Relaxed structures: Bi(0001) on AlF3(01−12) (rhombohedral trifluoride structure)

The metal film is strained to fit the substrate, and the learned potential PET-MAD placed it. DFT then relaxed the substrate's upper half and the film's two nearest planes, with the rest of the film rigid.

The strained film alone (42 Bi atoms), relaxed in r2SCAN+rVV10:
42
Lattice="4.8015 0 0 0 25.011 0 0 0 34.1034" pbc="T T F"
Bi 1.84 3.302 18.108
Bi 3.888 6.885 18.091
Bi 1.16 10.467 18.101
Bi 3.206 14.032 18.118
Bi 0.472 17.576 18.105
Bi 2.517 21.182 18.086
Bi 4.556 24.774 18.136
Bi 4.187 4.379 19.721
Bi 1.432 7.947 19.714
Bi 3.504 11.517 19.733
Bi 0.751 15.081 19.749
Bi 2.816 18.673 19.713
Bi 0.059 22.232 19.719
Bi 2.102 0.812 19.767
Bi 4.726 1.74 22.283
Bi 1.982 5.313 22.283
Bi 4.04 8.886 22.283
Bi 1.296 12.459 22.283
Bi 3.354 16.032 22.283
Bi 0.61 19.605 22.283
Bi 2.668 23.178 22.283
Bi 2.211 2.931 23.896
Bi 4.269 6.504 23.896
Bi 1.525 10.077 23.896
Bi 3.583 13.65 23.896
Bi 0.839 17.223 23.896
Bi 2.897 20.796 23.896
Bi 0.153 24.369 23.896
Bi 2.439 0.549 26.294
Bi 4.497 4.122 26.294
Bi 1.753 7.695 26.294
Bi 3.811 11.268 26.294
Bi 1.067 14.841 26.294
Bi 3.125 18.414 26.294
Bi 0.381 21.987 26.294
Bi 4.726 1.74 27.907
Bi 1.982 5.313 27.907
Bi 4.04 8.886 27.907
Bi 1.296 12.459 27.907
Bi 3.354 16.032 27.907
Bi 0.61 19.605 27.907
Bi 2.668 23.178 27.907

The substrate's slab alone (30 Al and 90 F atoms), relaxed in r2SCAN+rVV10:
120
Lattice="4.8015 0 0 0 25.011 0 0 0 34.1034" pbc="T T F"
F 2.884 2.199 5.5
F 2.884 7.201 5.5
F 2.884 12.204 5.5
F 2.884 17.206 5.5
F 2.884 22.208 5.5
F 1.29 0.629 6.813
F 1.29 5.631 6.813
F 1.29 10.633 6.813
F 1.29 15.635 6.813
F 1.29 20.637 6.813
F 0.893 3.173 6.856
F 0.893 8.175 6.856
F 0.893 13.177 6.856
F 0.893 18.179 6.856
F 0.893 23.182 6.856
Al 2.368 2.099 7.082
Al 2.368 7.102 7.082
Al 2.368 12.104 7.082
Al 2.368 17.106 7.082
Al 2.368 22.108 7.082
Al 0.002 4.584 7.382
Al 0.002 9.586 7.382
Al 0.002 14.588 7.382
Al 0.002 19.59 7.382
Al 0.002 24.593 7.382
F 3.769 0.99 7.54
F 3.769 5.992 7.54
F 3.769 10.994 7.54
F 3.769 15.996 7.54
F 3.769 20.999 7.54
F 3.357 3.596 7.564
F 3.357 8.598 7.564
F 3.357 13.6 7.564
F 3.357 18.602 7.564
F 3.357 23.604 7.564
F 1.941 2.004 8.924
F 1.941 7.006 8.924
F 1.941 12.009 8.924
F 1.941 17.011 8.924
F 1.941 22.013 8.924
F 0.547 4.514 9.027
F 0.547 9.516 9.027
F 0.547 14.518 9.027
F 0.547 19.52 9.027
F 0.547 24.523 9.027
F 3.358 0.427 10.357
F 3.844 2.929 10.357
F 3.358 5.43 10.357
F 3.844 7.931 10.357
F 3.358 10.432 10.357
F 3.844 12.933 10.357
F 3.358 15.434 10.357
F 3.844 17.935 10.357
F 3.358 20.436 10.357
F 3.844 22.937 10.357
Al 2.401 1.911 10.707
Al 0 4.412 10.707
Al 2.401 6.913 10.707
Al 0 9.414 10.707
Al 2.401 11.915 10.707
Al 0 14.417 10.707
Al 2.401 16.918 10.707
Al 0 19.419 10.707
Al 2.401 21.92 10.707
Al 0 24.421 10.707
F 0.966 0.895 11.068
F 1.444 3.383 11.068
F 0.966 5.898 11.068
F 1.444 8.385 11.068
F 0.966 10.9 11.068
F 1.444 13.387 11.068
F 0.966 15.902 11.068
F 1.444 18.39 11.068
F 0.966 20.904 11.068
F 1.444 23.392 11.068
F 2.958 1.808 12.387
F 2.958 6.811 12.387
F 2.958 11.813 12.387
F 2.958 16.815 12.387
F 2.958 21.817 12.387
F 4.345 4.318 12.489
F 4.345 9.321 12.489
F 4.345 14.323 12.489
F 4.345 19.325 12.489
F 4.345 24.327 12.489
F 0.964 2.727 13.849
F 0.964 7.729 13.849
F 0.964 12.731 13.849
F 0.964 17.733 13.849
F 0.964 22.736 13.849
F 1.375 0.33 13.872
F 1.375 5.332 13.872
F 1.375 10.334 13.872
F 1.375 15.336 13.872
F 1.375 20.339 13.872
Al 2.411 1.738 14.029
Al 2.411 6.74 14.03
Al 2.411 11.742 14.029
Al 2.411 16.744 14.029
Al 2.411 21.747 14.03
Al 4.777 4.222 14.332
Al 4.777 9.225 14.332
Al 4.777 14.227 14.332
Al 4.777 19.229 14.332
Al 4.777 24.231 14.332
F 3.696 0.689 14.601
F 3.303 3.147 14.559
F 3.696 5.692 14.601
F 3.303 8.15 14.559
F 3.696 10.694 14.601
F 3.303 13.152 14.559
F 3.696 15.696 14.601
F 3.303 18.154 14.559
F 3.696 20.698 14.601
F 3.303 23.156 14.559
F 0.492 4.124 15.913
F 0.492 9.127 15.913
F 0.492 14.129 15.913
F 0.492 19.131 15.913
F 0.492 24.133 15.913

The strained film alone (42 Bi atoms), relaxed in r2SCAN+rVV10:
42
Lattice="4.8015 0 0 0 25.011 0 0 0 34.1034" pbc="T T F"
Bi 1.653 3.501 17.945
Bi 3.711 7.074 17.945
Bi 0.967 10.647 17.945
Bi 3.025 14.22 17.945
Bi 0.281 17.793 17.945
Bi 2.339 21.366 17.945
Bi 4.397 24.939 17.945
Bi 1.938 0.993 19.567
Bi 3.995 4.566 19.567
Bi 1.252 8.139 19.567
Bi 3.309 11.712 19.567
Bi 0.566 15.285 19.567
Bi 2.623 18.858 19.567
Bi 4.681 22.431 19.567
Bi 4.592 1.895 22.138
Bi 1.848 5.468 22.138
Bi 3.906 9.041 22.138
Bi 1.162 12.614 22.138
Bi 3.22 16.187 22.138
Bi 0.476 19.76 22.138
Bi 2.534 23.333 22.138
Bi 2.077 3.086 23.75
Bi 4.135 6.659 23.75
Bi 1.391 10.232 23.75
Bi 3.449 13.805 23.75
Bi 0.705 17.378 23.75
Bi 2.763 20.951 23.75
Bi 0.019 24.524 23.75
Bi 2.305 0.704 26.149
Bi 4.363 4.277 26.149
Bi 1.619 7.85 26.149
Bi 3.677 11.423 26.149
Bi 0.934 14.996 26.149
Bi 2.991 18.569 26.149
Bi 0.248 22.142 26.149
Bi 4.592 1.895 27.762
Bi 1.848 5.468 27.762
Bi 3.906 9.041 27.762
Bi 1.162 12.614 27.762
Bi 3.22 16.187 27.762
Bi 0.476 19.76 27.762
Bi 2.534 23.333 27.762
